Relaxed structures from a DFT study of an adlayer of atomic I on Si-terminated TiSi(210) (axes b < c < a)

They can include metastable forms and reference structures, such as a clean host or a free molecule. Learned potentials proposed many of the starting structures, and made any amorphous part.

A slab (ISi32Ti32), relaxed in rev-vdW-DF2 with the first 36 atoms held:
65
Lattice="10.9641 0 0 -4.5495 8.8918 0 0 0 25" pbc="T T F"
Si -0.157 1.901 6
Si 4.657 3.206 6
Si -2.432 6.347 6
Si 2.382 7.652 6
Ti 2.087 3.151 6.142
Ti 6.984 4.295 6.142
Ti -0.188 7.597 6.142
Ti 4.709 8.741 6.142
Ti 1.447 0.019 6.636
Ti 6.344 1.162 6.636
Ti -0.828 4.465 6.636
Ti 4.069 5.608 6.636
Si 3.774 1.107 6.778
Si 8.588 2.413 6.778
Si 1.499 5.553 6.778
Si 6.313 6.859 6.778
Si 8.401 0.67 8.426
Si 2.251 1.975 8.426
Si 6.126 5.116 8.426
Si -0.024 6.421 8.426
Ti -0.319 1.92 8.568
Ti 4.578 3.064 8.568
Ti -2.594 6.366 8.568
Ti 2.303 7.51 8.568
Ti 7.73 3.234 9.062
Ti 1.663 4.377 9.062
Ti 5.455 7.68 9.062
Ti -0.612 8.823 9.062
Si 6.182 1.181 9.204
Si -0.907 4.322 9.204
Si 3.907 5.627 9.204
Si -3.182 8.768 9.204
Si -0.155 0.744 10.852
Si 3.72 3.885 10.852
Si -2.43 5.19 10.852
Si 1.445 8.331 10.852
Ti 8.233 0.704 11.017
Ti 2.168 1.824 11.045
Ti 5.958 5.133 11.046
Ti -0.1 6.274 11.031
Ti 5.32 1.999 11.511
Ti -0.747 3.143 11.497
Ti 3.044 6.439 11.493
Ti -3.019 7.587 11.5
Si 1.517 4.345 11.623
Si 5.354 7.582 11.613
Si -0.759 8.798 11.623
Si 7.631 3.128 11.674
Ti -2.524 5.128 13.342
Ti 1.299 8.373 13.347
Ti -0.255 0.635 13.414
Ti 3.591 3.927 13.356
Si 3.858 8.333 13.388
Si 6.176 3.92 13.543
Si -0.98 7.188 13.524
Si 1.307 2.743 13.552
Ti 2.935 0.837 13.765
Ti 0.683 5.312 13.751
Ti 5.587 6.356 13.765
Ti 7.911 1.904 13.915
Si -0.922 3.355 14.085
Si 5.233 1.845 14.195
Si 2.973 6.3 14.186
Si -3.219 7.647 14.179
I 9.431 1.033 16.134

A slab (ISi32Ti32), relaxed in rev-vdW-DF2 with the first 36 atoms held:
65
Lattice="10.9641 0 0 -4.5495 8.8918 0 0 0 25" pbc="T T F"
Si -0.157 1.901 6
Si 4.657 3.206 6
Si -2.432 6.347 6
Si 2.382 7.652 6
Ti 2.087 3.151 6.142
Ti 6.984 4.295 6.142
Ti -0.188 7.597 6.142
Ti 4.709 8.741 6.142
Ti 1.447 0.019 6.636
Ti 6.344 1.162 6.636
Ti -0.828 4.465 6.636
Ti 4.069 5.608 6.636
Si 3.774 1.107 6.778
Si 8.588 2.413 6.778
Si 1.499 5.553 6.778
Si 6.313 6.859 6.778
Si 8.401 0.67 8.426
Si 2.251 1.975 8.426
Si 6.126 5.116 8.426
Si -0.024 6.421 8.426
Ti -0.319 1.92 8.568
Ti 4.578 3.064 8.568
Ti -2.594 6.366 8.568
Ti 2.303 7.51 8.568
Ti 7.73 3.234 9.062
Ti 1.663 4.377 9.062
Ti 5.455 7.68 9.062
Ti -0.612 8.823 9.062
Si 6.182 1.181 9.204
Si -0.907 4.322 9.204
Si 3.907 5.627 9.204
Si -3.182 8.768 9.204
Si -0.155 0.744 10.852
Si 3.72 3.885 10.852
Si -2.43 5.19 10.852
Si 1.445 8.331 10.852
Ti 8.229 0.692 11.037
Ti 2.173 1.819 11.023
Ti 5.956 5.137 11.033
Ti -0.106 6.272 11.036
Ti 5.318 2 11.507
Ti -0.752 3.139 11.486
Ti 3.048 6.447 11.513
Ti -3.014 7.587 11.473
Si 7.617 3.129 11.62
Si 1.516 4.357 11.606
Si 5.35 7.585 11.634
Si -0.76 8.808 11.661
Ti 3.597 3.916 13.349
Ti -2.465 5.043 13.341
Ti -0.177 0.617 13.426
Si 1.308 2.754 13.422
Ti 1.33 8.357 13.356
Si 6.186 3.895 13.521
Si -0.953 7.16 13.516
Si 3.916 8.355 13.551
Ti 7.867 1.893 13.762
Ti 0.656 5.258 13.767
Ti 5.549 6.309 13.759
Ti 2.903 0.816 13.879
Si -3.229 7.466 14.068
Si 5.232 1.821 14.194
Si -0.921 3.169 14.16
Si 2.945 6.27 14.187
I 1.366 0.771 16.205

A slab (ISi32Ti32), relaxed in rev-vdW-DF2 with the first 36 atoms held:
65
Lattice="10.9641 0 0 -4.5495 8.8918 0 0 0 25" pbc="T T F"
Si -0.157 1.901 6
Si 4.657 3.206 6
Si -2.432 6.347 6
Si 2.382 7.652 6
Ti 2.087 3.151 6.142
Ti 6.984 4.295 6.142
Ti -0.188 7.597 6.142
Ti 4.709 8.741 6.142
Ti 1.447 0.019 6.636
Ti 6.344 1.162 6.636
Ti -0.828 4.465 6.636
Ti 4.069 5.608 6.636
Si 3.774 1.107 6.778
Si 8.588 2.413 6.778
Si 1.499 5.553 6.778
Si 6.313 6.859 6.778
Si 8.401 0.67 8.426
Si 2.251 1.975 8.426
Si 6.126 5.116 8.426
Si -0.024 6.421 8.426
Ti -0.319 1.92 8.568
Ti 4.578 3.064 8.568
Ti -2.594 6.366 8.568
Ti 2.303 7.51 8.568
Ti 7.73 3.234 9.062
Ti 1.663 4.377 9.062
Ti 5.455 7.68 9.062
Ti -0.612 8.823 9.062
Si 6.182 1.181 9.204
Si -0.907 4.322 9.204
Si 3.907 5.627 9.204
Si -3.182 8.768 9.204
Si -0.155 0.744 10.852
Si 3.72 3.885 10.852
Si -2.43 5.19 10.852
Si 1.445 8.331 10.852
Ti 8.226 0.697 11.038
Ti 2.177 1.815 11.043
Ti 5.955 5.148 11.023
Ti -0.088 6.26 11.014
Ti 5.32 2.014 11.49
Ti -0.742 3.138 11.511
Ti 3.043 6.441 11.502
Ti -3.029 7.594 11.488
Si 7.625 3.138 11.61
Si 1.527 4.335 11.638
Si 5.335 7.586 11.625
Si -0.754 8.807 11.649
Ti -0.203 0.604 13.354
Ti 3.611 3.914 13.354
Ti -2.477 5.043 13.35
Si -1.008 7.099 13.373
Ti 1.272 8.35 13.44
Si 1.334 2.691 13.531
Si 6.194 3.957 13.481
Si 3.887 8.366 13.531
Ti 7.867 1.922 13.761
Ti 0.661 5.255 13.785
Ti 5.582 6.362 13.768
Ti 3 0.769 13.905
Si 5.275 1.927 14.143
Si -0.912 3.158 14.192
Si 2.966 6.267 14.176
Si -3.202 7.583 14.169
I -0.092 8.566 16.163

A slab (I2Si32Ti32), relaxed in rev-vdW-DF2 with the first 36 atoms held:
66
Lattice="10.9641 0 0 -4.5495 8.8918 0 0 0 25" pbc="T T F"
Si -0.157 1.901 6
Si 4.657 3.206 6
Si -2.432 6.347 6
Si 2.382 7.652 6
Ti 2.087 3.151 6.142
Ti 6.984 4.295 6.142
Ti -0.188 7.597 6.142
Ti 4.709 8.741 6.142
Ti 1.447 0.019 6.636
Ti 6.344 1.162 6.636
Ti -0.828 4.465 6.636
Ti 4.069 5.608 6.636
Si 3.774 1.107 6.778
Si 8.588 2.413 6.778
Si 1.499 5.553 6.778
Si 6.313 6.859 6.778
Si 8.401 0.67 8.426
Si 2.251 1.975 8.426
Si 6.126 5.116 8.426
Si -0.024 6.421 8.426
Ti -0.319 1.92 8.568
Ti 4.578 3.064 8.568
Ti -2.594 6.366 8.568
Ti 2.303 7.51 8.568
Ti 7.73 3.234 9.062
Ti 1.663 4.377 9.062
Ti 5.455 7.68 9.062
Ti -0.612 8.823 9.062
Si 6.182 1.181 9.204
Si -0.907 4.322 9.204
Si 3.907 5.627 9.204
Si -3.182 8.768 9.204
Si -0.155 0.744 10.852
Si 3.72 3.885 10.852
Si -2.43 5.19 10.852
Si 1.445 8.331 10.852
Ti 8.241 0.697 11.011
Ti 2.174 1.825 11.023
Ti 5.959 5.125 11.05
Ti -0.106 6.285 11.038
Ti 5.323 2.001 11.502
Ti -0.75 3.148 11.482
Ti 3.048 6.443 11.487
Ti -3.015 7.588 11.5
Si 1.522 4.354 11.607
Si 5.359 7.573 11.608
Si 7.631 3.125 11.666
Si -0.761 8.815 11.667
Ti -2.513 5.121 13.344
Ti 1.324 8.311 13.337
Ti -0.248 0.616 13.405
Si 1.263 2.719 13.411
Ti 3.576 3.888 13.415
Si 3.873 8.313 13.395
Si -0.976 7.184 13.538
Si 6.194 3.91 13.57
Ti 0.688 5.305 13.743
Ti 5.6 6.346 13.76
Ti 2.966 0.867 13.908
Ti 7.959 1.9 13.883
Si 5.403 1.754 14.107
Si -0.898 3.355 14.088
Si 2.987 6.277 14.181
Si -3.208 7.643 14.189
I 9.523 1.083 16.112
I 3.178 2.58 16.139

A slab (I2Si32Ti32), relaxed in rev-vdW-DF2 with the first 36 atoms held:
66
Lattice="10.9641 0 0 -4.5495 8.8918 0 0 0 25" pbc="T T F"
Si -0.157 1.901 6
Si 4.657 3.206 6
Si -2.432 6.347 6
Si 2.382 7.652 6
Ti 2.087 3.151 6.142
Ti 6.984 4.295 6.142
Ti -0.188 7.597 6.142
Ti 4.709 8.741 6.142
Ti 1.447 0.019 6.636
Ti 6.344 1.162 6.636
Ti -0.828 4.465 6.636
Ti 4.069 5.608 6.636
Si 3.774 1.107 6.778
Si 8.588 2.413 6.778
Si 1.499 5.553 6.778
Si 6.313 6.859 6.778
Si 8.401 0.67 8.426
Si 2.251 1.975 8.426
Si 6.126 5.116 8.426
Si -0.024 6.421 8.426
Ti -0.319 1.92 8.568
Ti 4.578 3.064 8.568
Ti -2.594 6.366 8.568
Ti 2.303 7.51 8.568
Ti 7.73 3.234 9.062
Ti 1.663 4.377 9.062
Ti 5.455 7.68 9.062
Ti -0.612 8.823 9.062
Si 6.182 1.181 9.204
Si -0.907 4.322 9.204
Si 3.907 5.627 9.204
Si -3.182 8.768 9.204
Si -0.155 0.744 10.852
Si 3.72 3.885 10.852
Si -2.43 5.19 10.852
Si 1.445 8.331 10.852
Ti 8.233 0.688 11.015
Ti 2.168 1.829 11.014
Ti 5.965 5.129 11.039
Ti -0.107 6.285 11.046
Ti 5.337 2.015 11.477
Ti -0.731 3.14 11.494
Ti 3.045 6.451 11.503
Ti -3.014 7.594 11.502
Si 1.52 4.358 11.618
Si 5.351 7.578 11.621
Si 7.651 3.114 11.682
Si -0.758 8.825 11.688
Ti 3.607 3.937 13.347
Ti -0.193 0.62 13.352
Ti -2.468 5.088 13.35
Ti 1.328 8.359 13.361
Si 1.317 2.729 13.478
Si 6.197 3.924 13.513
Si -0.958 7.172 13.535
Si 3.912 8.36 13.482
Ti 0.669 5.271 13.769
Ti 5.579 6.339 13.767
Ti 2.908 0.818 14.025
Ti 7.858 1.886 14.012
Si 5.205 1.867 14.093
Si -0.9 3.201 14.149
Si -3.224 7.561 14.149
Si 2.962 6.3 14.18
I 7.747 1.422 16.613
I 2.66 0.977 16.651

A slab (I2Si32Ti32), relaxed in rev-vdW-DF2 with the first 36 atoms held:
66
Lattice="10.9641 0 0 -4.5495 8.8918 0 0 0 25" pbc="T T F"
Si -0.157 1.901 6
Si 4.657 3.206 6
Si -2.432 6.347 6
Si 2.382 7.652 6
Ti 2.087 3.151 6.142
Ti 6.984 4.295 6.142
Ti -0.188 7.597 6.142
Ti 4.709 8.741 6.142
Ti 1.447 0.019 6.636
Ti 6.344 1.162 6.636
Ti -0.828 4.465 6.636
Ti 4.069 5.608 6.636
Si 3.774 1.107 6.778
Si 8.588 2.413 6.778
Si 1.499 5.553 6.778
Si 6.313 6.859 6.778
Si 8.401 0.67 8.426
Si 2.251 1.975 8.426
Si 6.126 5.116 8.426
Si -0.024 6.421 8.426
Ti -0.319 1.92 8.568
Ti 4.578 3.064 8.568
Ti -2.594 6.366 8.568
Ti 2.303 7.51 8.568
Ti 7.73 3.234 9.062
Ti 1.663 4.377 9.062
Ti 5.455 7.68 9.062
Ti -0.612 8.823 9.062
Si 6.182 1.181 9.204
Si -0.907 4.322 9.204
Si 3.907 5.627 9.204
Si -3.182 8.768 9.204
Si -0.155 0.744 10.852
Si 3.72 3.885 10.852
Si -2.43 5.19 10.852
Si 1.445 8.331 10.852
Ti 8.238 0.699 11.012
Ti 2.165 1.825 11.024
Ti 5.962 5.131 11.037
Ti -0.103 6.285 11.046
Ti 5.328 2.01 11.502
Ti -0.74 3.137 11.498
Ti 3.047 6.438 11.501
Ti -3.009 7.593 11.494
Si 1.519 4.346 11.625
Si 5.356 7.578 11.606
Si 7.638 3.127 11.658
Si -0.761 8.827 11.687
Ti -2.504 5.121 13.341
Ti -0.241 0.617 13.388
Ti 3.611 3.932 13.355
Si 3.874 8.333 13.4
Ti 1.326 8.36 13.35
Si 1.326 2.725 13.512
Si 6.197 3.921 13.532
Si -0.962 7.18 13.529
Ti 0.701 5.308 13.76
Ti 5.593 6.349 13.754
Ti 7.918 1.909 13.88
Ti 2.95 0.833 14.03
Si -0.896 3.351 14.09
Si -3.221 7.601 14.147
Si 5.31 1.838 14.16
Si 2.989 6.298 14.192
I 9.563 1.165 16.073
I 2.807 1.036 16.666

A slab (I2Si32Ti32), relaxed in rev-vdW-DF2 with the first 36 atoms held:
66
Lattice="10.9641 0 0 -4.5495 8.8918 0 0 0 25" pbc="T T F"
Si -0.157 1.901 6
Si 4.657 3.206 6
Si -2.432 6.347 6
Si 2.382 7.652 6
Ti 2.087 3.151 6.142
Ti 6.984 4.295 6.142
Ti -0.188 7.597 6.142
Ti 4.709 8.741 6.142
Ti 1.447 0.019 6.636
Ti 6.344 1.162 6.636
Ti -0.828 4.465 6.636
Ti 4.069 5.608 6.636
Si 3.774 1.107 6.778
Si 8.588 2.413 6.778
Si 1.499 5.553 6.778
Si 6.313 6.859 6.778
Si 8.401 0.67 8.426
Si 2.251 1.975 8.426
Si 6.126 5.116 8.426
Si -0.024 6.421 8.426
Ti -0.319 1.92 8.568
Ti 4.578 3.064 8.568
Ti -2.594 6.366 8.568
Ti 2.303 7.51 8.568
Ti 7.73 3.234 9.062
Ti 1.663 4.377 9.062
Ti 5.455 7.68 9.062
Ti -0.612 8.823 9.062
Si 6.182 1.181 9.204
Si -0.907 4.322 9.204
Si 3.907 5.627 9.204
Si -3.182 8.768 9.204
Si -0.155 0.744 10.852
Si 3.72 3.885 10.852
Si -2.43 5.19 10.852
Si 1.445 8.331 10.852
Ti 8.237 0.685 11.039
Ti 2.17 1.831 11.015
Ti 5.961 5.147 11.014
Ti -0.108 6.281 11.055
Ti 5.329 2.004 11.495
Ti -0.734 3.14 11.496
Ti 3.044 6.445 11.512
Ti -3.018 7.584 11.478
Si 7.638 3.134 11.605
Si 1.52 4.353 11.623
Si 5.356 7.573 11.66
Si -0.764 8.82 11.695
Ti -0.253 0.675 13.34
Ti 3.598 3.936 13.347
Si 6.164 3.893 13.404
Ti -2.494 5.07 13.394
Ti 1.341 8.362 13.36
Si 1.311 2.732 13.491
Si 3.91 8.364 13.545
Si -0.942 7.182 13.552
Ti 7.883 1.91 13.753
Ti 0.677 5.277 13.769
Ti 5.627 6.349 13.875
Ti 2.965 0.863 14.026
Si -3.206 7.773 14.052
Si 5.309 1.85 14.162
Si -0.919 3.19 14.175
Si 2.973 6.29 14.2
I 7.328 5.74 16.078
I 2.7 1.03 16.666

A slab (I3Si32Ti32), relaxed in rev-vdW-DF2 with the first 36 atoms held:
67
Lattice="10.9641 0 0 -4.5495 8.8918 0 0 0 25" pbc="T T F"
Si -0.157 1.901 6
Si 4.657 3.206 6
Si -2.432 6.347 6
Si 2.382 7.652 6
Ti 2.087 3.151 6.142
Ti 6.984 4.295 6.142
Ti -0.188 7.597 6.142
Ti 4.709 8.741 6.142
Ti 1.447 0.019 6.636
Ti 6.344 1.162 6.636
Ti -0.828 4.465 6.636
Ti 4.069 5.608 6.636
Si 3.774 1.107 6.778
Si 8.588 2.413 6.778
Si 1.499 5.553 6.778
Si 6.313 6.859 6.778
Si 8.401 0.67 8.426
Si 2.251 1.975 8.426
Si 6.126 5.116 8.426
Si -0.024 6.421 8.426
Ti -0.319 1.92 8.568
Ti 4.578 3.064 8.568
Ti -2.594 6.366 8.568
Ti 2.303 7.51 8.568
Ti 7.73 3.234 9.062
Ti 1.663 4.377 9.062
Ti 5.455 7.68 9.062
Ti -0.612 8.823 9.062
Si 6.182 1.181 9.204
Si -0.907 4.322 9.204
Si 3.907 5.627 9.204
Si -3.182 8.768 9.204
Si -0.155 0.744 10.852
Si 3.72 3.885 10.852
Si -2.43 5.19 10.852
Si 1.445 8.331 10.852
Ti 8.245 0.685 11.014
Ti 2.176 1.832 11.015
Ti 5.962 5.129 11.026
Ti -0.109 6.286 11.041
Ti 5.326 1.995 11.492
Ti -0.745 3.144 11.477
Ti 3.051 6.445 11.492
Ti -3.015 7.586 11.494
Si 7.64 3.121 11.638
Si 1.517 4.359 11.604
Si 5.37 7.56 11.64
Si -0.763 8.812 11.661
Ti 1.328 8.319 13.341
Ti -0.274 0.656 13.394
Si 1.264 2.732 13.414
Ti 3.567 3.897 13.406
Si 6.154 3.879 13.428
Ti -2.542 5.117 13.403
Si 3.878 8.313 13.408
Si -0.964 7.195 13.566
Ti 0.696 5.313 13.74
Ti 7.951 1.905 13.849
Ti 3.002 0.905 13.876
Ti 5.639 6.351 13.881
Si 5.418 1.766 14.117
Si -0.907 3.374 14.083
Si -3.181 7.829 14.102
Si 2.994 6.284 14.194
I 9.573 1.208 16.094
I 3.234 2.615 16.129
I 7.216 5.63 16.115

A slab (I3Si32Ti32), relaxed in rev-vdW-DF2 with the first 36 atoms held:
67
Lattice="10.9641 0 0 -4.5495 8.8918 0 0 0 25" pbc="T T F"
Si -0.157 1.901 6
Si 4.657 3.206 6
Si -2.432 6.347 6
Si 2.382 7.652 6
Ti 2.087 3.151 6.142
Ti 6.984 4.295 6.142
Ti -0.188 7.597 6.142
Ti 4.709 8.741 6.142
Ti 1.447 0.019 6.636
Ti 6.344 1.162 6.636
Ti -0.828 4.465 6.636
Ti 4.069 5.608 6.636
Si 3.774 1.107 6.778
Si 8.588 2.413 6.778
Si 1.499 5.553 6.778
Si 6.313 6.859 6.778
Si 8.401 0.67 8.426
Si 2.251 1.975 8.426
Si 6.126 5.116 8.426
Si -0.024 6.421 8.426
Ti -0.319 1.92 8.568
Ti 4.578 3.064 8.568
Ti -2.594 6.366 8.568
Ti 2.303 7.51 8.568
Ti 7.73 3.234 9.062
Ti 1.663 4.377 9.062
Ti 5.455 7.68 9.062
Ti -0.612 8.823 9.062
Si 6.182 1.181 9.204
Si -0.907 4.322 9.204
Si 3.907 5.627 9.204
Si -3.182 8.768 9.204
Si -0.155 0.744 10.852
Si 3.72 3.885 10.852
Si -2.43 5.19 10.852
Si 1.445 8.331 10.852
Ti 8.241 0.689 11.014
Ti 2.167 1.831 11.017
Ti 5.966 5.137 11.014
Ti -0.104 6.288 11.049
Ti 5.332 2.005 11.497
Ti -0.737 3.135 11.497
Ti 3.048 6.439 11.505
Ti -3.012 7.586 11.476
Si 7.646 3.124 11.633
Si 1.516 4.351 11.624
Si 5.365 7.566 11.634
Si -0.766 8.827 11.691
Ti -0.275 0.664 13.375
Ti 3.601 3.943 13.352
Si 6.165 3.895 13.406
Ti -2.528 5.121 13.395
Si 3.878 8.335 13.412
Ti 1.332 8.372 13.355
Si 1.326 2.738 13.509
Si -0.946 7.196 13.543
Ti 0.712 5.319 13.761
Ti 7.918 1.917 13.855
Ti 5.633 6.359 13.861
Ti 2.985 0.875 14.026
Si -0.905 3.372 14.092
Si -3.206 7.798 14.055
Si 5.332 1.857 14.176
Si 2.998 6.305 14.209
I 9.616 1.264 16.062
I 7.294 5.751 16.086
I 2.842 1.049 16.677

A slab (I3Si32Ti32), relaxed in rev-vdW-DF2 with the first 36 atoms held:
67
Lattice="10.9641 0 0 -4.5495 8.8918 0 0 0 25" pbc="T T F"
Si -0.157 1.901 6
Si 4.657 3.206 6
Si -2.432 6.347 6
Si 2.382 7.652 6
Ti 2.087 3.151 6.142
Ti 6.984 4.295 6.142
Ti -0.188 7.597 6.142
Ti 4.709 8.741 6.142
Ti 1.447 0.019 6.636
Ti 6.344 1.162 6.636
Ti -0.828 4.465 6.636
Ti 4.069 5.608 6.636
Si 3.774 1.107 6.778
Si 8.588 2.413 6.778
Si 1.499 5.553 6.778
Si 6.313 6.859 6.778
Si 8.401 0.67 8.426
Si 2.251 1.975 8.426
Si 6.126 5.116 8.426
Si -0.024 6.421 8.426
Ti -0.319 1.92 8.568
Ti 4.578 3.064 8.568
Ti -2.594 6.366 8.568
Ti 2.303 7.51 8.568
Ti 7.73 3.234 9.062
Ti 1.663 4.377 9.062
Ti 5.455 7.68 9.062
Ti -0.612 8.823 9.062
Si 6.182 1.181 9.204
Si -0.907 4.322 9.204
Si 3.907 5.627 9.204
Si -3.182 8.768 9.204
Si -0.155 0.744 10.852
Si 3.72 3.885 10.852
Si -2.43 5.19 10.852
Si 1.445 8.331 10.852
Ti 8.245 0.677 11.031
Ti 2.176 1.841 11.026
Ti 5.964 5.137 11.016
Ti -0.117 6.278 11.029
Ti 5.319 1.993 11.494
Ti -0.736 3.152 11.486
Ti 3.057 6.461 11.493
Ti -3.013 7.585 11.499
Si 7.629 3.126 11.602
Si 1.518 4.392 11.668
Si 5.371 7.562 11.657
Si -0.756 8.804 11.652
Ti -0.222 0.658 13.338
Ti 1.351 8.312 13.348
Si 1.271 2.728 13.421
Ti 3.585 3.891 13.39
Si 6.161 3.878 13.412
Ti -2.514 5.06 13.393
Si -0.953 7.167 13.524
Si 3.934 8.344 13.534
Ti 7.914 1.891 13.731
Ti 3 0.881 13.851
Ti 5.66 6.343 13.887
Ti 0.674 5.277 14.017
Si 5.416 1.744 14.111
Si 3.044 6.258 14.148
Si -3.152 7.797 14.113
Si -0.931 3.157 14.152
I 3.503 2.635 16.071
I 7.246 5.562 16.099
I 0.53 5.543 16.653

A slab (I3Si32Ti32), relaxed in rev-vdW-DF2 with the first 36 atoms held:
67
Lattice="10.9641 0 0 -4.5495 8.8918 0 0 0 25" pbc="T T F"
Si -0.157 1.901 6
Si 4.657 3.206 6
Si -2.432 6.347 6
Si 2.382 7.652 6
Ti 2.087 3.151 6.142
Ti 6.984 4.295 6.142
Ti -0.188 7.597 6.142
Ti 4.709 8.741 6.142
Ti 1.447 0.019 6.636
Ti 6.344 1.162 6.636
Ti -0.828 4.465 6.636
Ti 4.069 5.608 6.636
Si 3.774 1.107 6.778
Si 8.588 2.413 6.778
Si 1.499 5.553 6.778
Si 6.313 6.859 6.778
Si 8.401 0.67 8.426
Si 2.251 1.975 8.426
Si 6.126 5.116 8.426
Si -0.024 6.421 8.426
Ti -0.319 1.92 8.568
Ti 4.578 3.064 8.568
Ti -2.594 6.366 8.568
Ti 2.303 7.51 8.568
Ti 7.73 3.234 9.062
Ti 1.663 4.377 9.062
Ti 5.455 7.68 9.062
Ti -0.612 8.823 9.062
Si 6.182 1.181 9.204
Si -0.907 4.322 9.204
Si 3.907 5.627 9.204
Si -3.182 8.768 9.204
Si -0.155 0.744 10.852
Si 3.72 3.885 10.852
Si -2.43 5.19 10.852
Si 1.445 8.331 10.852
Ti 8.245 0.688 11.021
Ti 2.164 1.831 11.018
Ti 5.961 5.128 11.016
Ti -0.105 6.291 11.041
Ti 5.329 2.018 11.497
Ti -0.742 3.135 11.506
Ti 3.055 6.443 11.495
Ti -2.996 7.594 11.481
Si 7.64 3.126 11.647
Si 1.516 4.351 11.621
Si 5.379 7.558 11.666
Si -0.76 8.839 11.681
Ti -2.495 5.128 13.343
Ti 1.331 8.379 13.347
Ti -0.233 0.637 13.378
Ti 3.6 3.943 13.352
Si 3.882 8.343 13.412
Si 1.327 2.736 13.509
Si 6.194 3.931 13.488
Si -0.957 7.197 13.52
Ti 0.683 5.314 13.75
Ti 7.907 1.922 13.862
Ti 2.95 0.847 14.024
Ti 5.585 6.347 14.006
Si -0.901 3.356 14.108
Si -3.203 7.644 14.109
Si 5.31 1.862 14.156
Si 2.926 6.321 14.153
I 9.646 1.31 16.047
I 5.571 6.048 16.639
I 2.804 1.078 16.656

A slab (I4Si32Ti32), relaxed in rev-vdW-DF2 with the first 36 atoms held:
68
Lattice="10.9641 0 0 -4.5495 8.8918 0 0 0 25" pbc="T T F"
Si -0.157 1.901 6
Si 4.657 3.206 6
Si -2.432 6.347 6
Si 2.382 7.652 6
Ti 2.087 3.151 6.142
Ti 6.984 4.295 6.142
Ti -0.188 7.597 6.142
Ti 4.709 8.741 6.142
Ti 1.447 0.019 6.636
Ti 6.344 1.162 6.636
Ti -0.828 4.465 6.636
Ti 4.069 5.608 6.636
Si 3.774 1.107 6.778
Si 8.588 2.413 6.778
Si 1.499 5.553 6.778
Si 6.313 6.859 6.778
Si 8.401 0.67 8.426
Si 2.251 1.975 8.426
Si 6.126 5.116 8.426
Si -0.024 6.421 8.426
Ti -0.319 1.92 8.568
Ti 4.578 3.064 8.568
Ti -2.594 6.366 8.568
Ti 2.303 7.51 8.568
Ti 7.73 3.234 9.062
Ti 1.663 4.377 9.062
Ti 5.455 7.68 9.062
Ti -0.612 8.823 9.062
Si 6.182 1.181 9.204
Si -0.907 4.322 9.204
Si 3.907 5.627 9.204
Si -3.182 8.768 9.204
Si -0.155 0.744 10.852
Si 3.72 3.885 10.852
Si -2.43 5.19 10.852
Si 1.445 8.331 10.852
Ti 8.244 0.68 11.018
Ti 2.17 1.841 11.018
Ti 5.97 5.126 11.018
Ti -0.106 6.287 11.018
Ti 5.327 2.002 11.484
Ti -0.74 3.146 11.482
Ti 3.052 6.448 11.485
Ti -3.015 7.592 11.482
Si 7.644 3.113 11.635
Si 1.515 4.376 11.635
Si 5.369 7.559 11.635
Si -0.759 8.822 11.636
Ti -0.265 0.655 13.396
Si 1.266 2.732 13.426
Ti 3.584 3.852 13.398
Si 6.166 3.87 13.426
Ti -2.54 5.102 13.395
Si -1.007 7.178 13.428
Ti 1.31 8.298 13.396
Si 3.891 8.316 13.426
Ti 3.003 0.894 13.853
Ti 7.967 1.909 13.85
Ti 0.728 5.339 13.852
Ti 5.692 6.355 13.851
Si 5.43 1.749 14.105
Si -0.889 3.386 14.105
Si 3.156 6.195 14.106
Si -3.164 7.832 14.105
I 9.558 1.206 16.103
I 3.352 2.597 16.108
I 7.282 5.652 16.104
I 1.079 7.041 16.108

A slab (I4Si32Ti32), relaxed in rev-vdW-DF2 with the first 36 atoms held:
68
Lattice="10.9641 0 0 -4.5495 8.8918 0 0 0 25" pbc="T T F"
Si -0.157 1.901 6
Si 4.657 3.206 6
Si -2.432 6.347 6
Si 2.382 7.652 6
Ti 2.087 3.151 6.142
Ti 6.984 4.295 6.142
Ti -0.188 7.597 6.142
Ti 4.709 8.741 6.142
Ti 1.447 0.019 6.636
Ti 6.344 1.162 6.636
Ti -0.828 4.465 6.636
Ti 4.069 5.608 6.636
Si 3.774 1.107 6.778
Si 8.588 2.413 6.778
Si 1.499 5.553 6.778
Si 6.313 6.859 6.778
Si 8.401 0.67 8.426
Si 2.251 1.975 8.426
Si 6.126 5.116 8.426
Si -0.024 6.421 8.426
Ti -0.319 1.92 8.568
Ti 4.578 3.064 8.568
Ti -2.594 6.366 8.568
Ti 2.303 7.51 8.568
Ti 7.73 3.234 9.062
Ti 1.663 4.377 9.062
Ti 5.455 7.68 9.062
Ti -0.612 8.823 9.062
Si 6.182 1.181 9.204
Si -0.907 4.322 9.204
Si 3.907 5.627 9.204
Si -3.182 8.768 9.204
Si -0.155 0.744 10.852
Si 3.72 3.885 10.852
Si -2.43 5.19 10.852
Si 1.445 8.331 10.852
Ti 8.25 0.683 11.011
Ti 2.174 1.843 11.028
Ti 5.966 5.128 11.017
Ti -0.114 6.286 11.022
Ti 5.322 1.996 11.499
Ti -0.739 3.144 11.468
Ti 3.062 6.457 11.489
Ti -3.006 7.584 11.493
Si 7.638 3.117 11.626
Si 5.381 7.559 11.634
Si 1.514 4.393 11.672
Si -0.759 8.811 11.652
Ti 1.345 8.323 13.343
Ti -0.242 0.653 13.389
Si 1.285 2.735 13.43
Ti 3.589 3.897 13.396
Si 6.161 3.878 13.421
Ti -2.551 5.11 13.381
Si 3.905 8.321 13.414
Si -0.952 7.18 13.52
Ti 7.954 1.907 13.824
Ti 3.012 0.89 13.857
Ti 5.661 6.351 13.863
Ti 0.711 5.32 14.007
Si 5.439 1.756 14.134
Si -0.922 3.357 14.061
Si -3.158 7.811 14.104
Si 3.067 6.276 14.165
I 9.642 1.335 16.07
I 3.458 2.6 16.092
I 7.275 5.629 16.086
I 0.557 5.548 16.654
